Relaxed point defects in Mg3Te2I2 (P-3m1)

Each is one defect in a periodic cell, named by the atoms that it adds and removes. Nearby atoms may have rearranged, and its site needn't be the most stable one. Unless it was free, the lattice is the bulk crystal's, which may come from another functional.

Te in place of one I atom (I27Mg42Te29, charge -1), relaxed in r2SCAN+rVV10:
98
Lattice="0 -14.4723 0 -14.6223 3.6181 0 -6.2667 -3.6181 -13.6989" pbc="T T T"
Mg -16.705 -7.233 -13.696
Mg -8.351 -7.234 -13.695
Te -10.437 -15.671 -11.979
Te -6.264 -15.68 -11.999
Te -16.712 -12.057 -11.999
Te -12.534 -12.06 -11.99
Te -8.36 -12.062 -11.997
Te -18.8 -8.442 -11.995
Te -14.618 -8.448 -11.975
Te -10.451 -8.45 -11.979
Te -6.261 -8.442 -11.99
Te -16.717 -4.814 -11.977
Te -12.531 -4.823 -11.977
Te -8.341 -4.816 -11.978
Te -18.806 -1.203 -11.999
Te -14.63 -1.199 -11.979
Mg -12.532 -14.469 -10.269
Mg -8.352 -14.475 -10.266
Mg -18.802 -10.859 -10.269
Mg -10.443 -10.851 -10.275
Mg -6.271 -10.864 -10.273
Mg -14.626 -10.849 -10.274
Mg -16.715 -7.236 -10.27
Mg -12.531 -7.235 -10.273
Mg -8.348 -7.236 -10.273
Mg -18.795 -3.608 -10.274
Mg -14.621 -3.613 -10.274
Mg -10.434 -3.612 -10.27
Mg -6.269 -3.61 -10.264
Mg -16.719 0.004 -10.277
I -14.62 -13.259 -8.621
I -10.446 -13.257 -8.615
I -6.269 -13.265 -8.624
I -16.717 -9.649 -8.614
I -12.532 -9.648 -8.608
I -8.35 -9.647 -8.618
I -4.176 -9.644 -8.62
I -14.626 -6.029 -8.616
I -10.441 -6.032 -8.617
I -6.261 -6.03 -8.614
I -16.71 -2.409 -8.609
I -12.534 -2.409 -8.616
I -8.357 -2.411 -8.612
I -4.17 -2.415 -8.625
I -16.665 -12.069 -5.087
I -12.522 -12.06 -5.091
I -8.362 -12.02 -5.081
I -4.161 -12.022 -5.085
I -14.617 -8.44 -5.09
I -10.454 -8.442 -5.081
I -6.264 -8.432 -5.085
I -8.388 -4.858 -5.084
I -4.145 -4.859 -5.083
I -16.698 -4.824 -5.076
I -12.543 -4.829 -5.075
I -14.615 -1.21 -5.076
I -10.489 -1.214 -5.087
Te -6.26 -1.206 -5.126
Mg -4.309 -14.555 -3.542
Mg -6.266 -3.459 -3.546
Mg -8.211 -0.081 -3.547
Mg -14.626 -10.862 -3.443
Mg -10.431 -10.865 -3.44
Mg -6.263 -10.868 -3.435
Mg -2.098 -10.865 -3.438
Mg -12.536 -7.239 -3.431
Mg -8.351 -7.224 -3.437
Mg -4.182 -7.226 -3.435
Mg -14.622 -3.614 -3.427
Mg -10.425 -3.605 -3.434
Mg -2.102 -3.609 -3.435
Mg -12.518 0.001 -3.436
Te -2.099 -13.279 -1.736
Te -6.261 -13.228 -1.661
Te -12.53 -9.653 -1.717
Te -8.359 -9.639 -1.707
Te -4.175 -9.639 -1.708
Te -14.628 -6.033 -1.709
Te -10.452 -6.03 -1.708
Te -6.267 -6.003 -1.73
Te -2.087 -6.031 -1.706
Te -12.531 -2.418 -1.702
Te -8.384 -2.426 -1.66
Te -4.141 -2.431 -1.659
Te -14.613 1.202 -1.71
Te -10.419 1.198 -1.734
Mg -0.015 -14.466 -0.022
Mg -10.443 -10.874 -0.02
Mg -6.267 -10.854 0.001
Mg -2.095 -10.875 -0.017
Mg -12.532 -7.241 -0.009
Mg -8.34 -7.221 -0.019
Mg -4.196 -7.223 -0.018
Mg -0.005 -7.235 -0.005
Mg -6.266 -3.613 -0.033
Mg -12.51 0.014 -0.02
Mg -8.35 0.003 -0.032
Mg -4.175 -0.001 -0.03
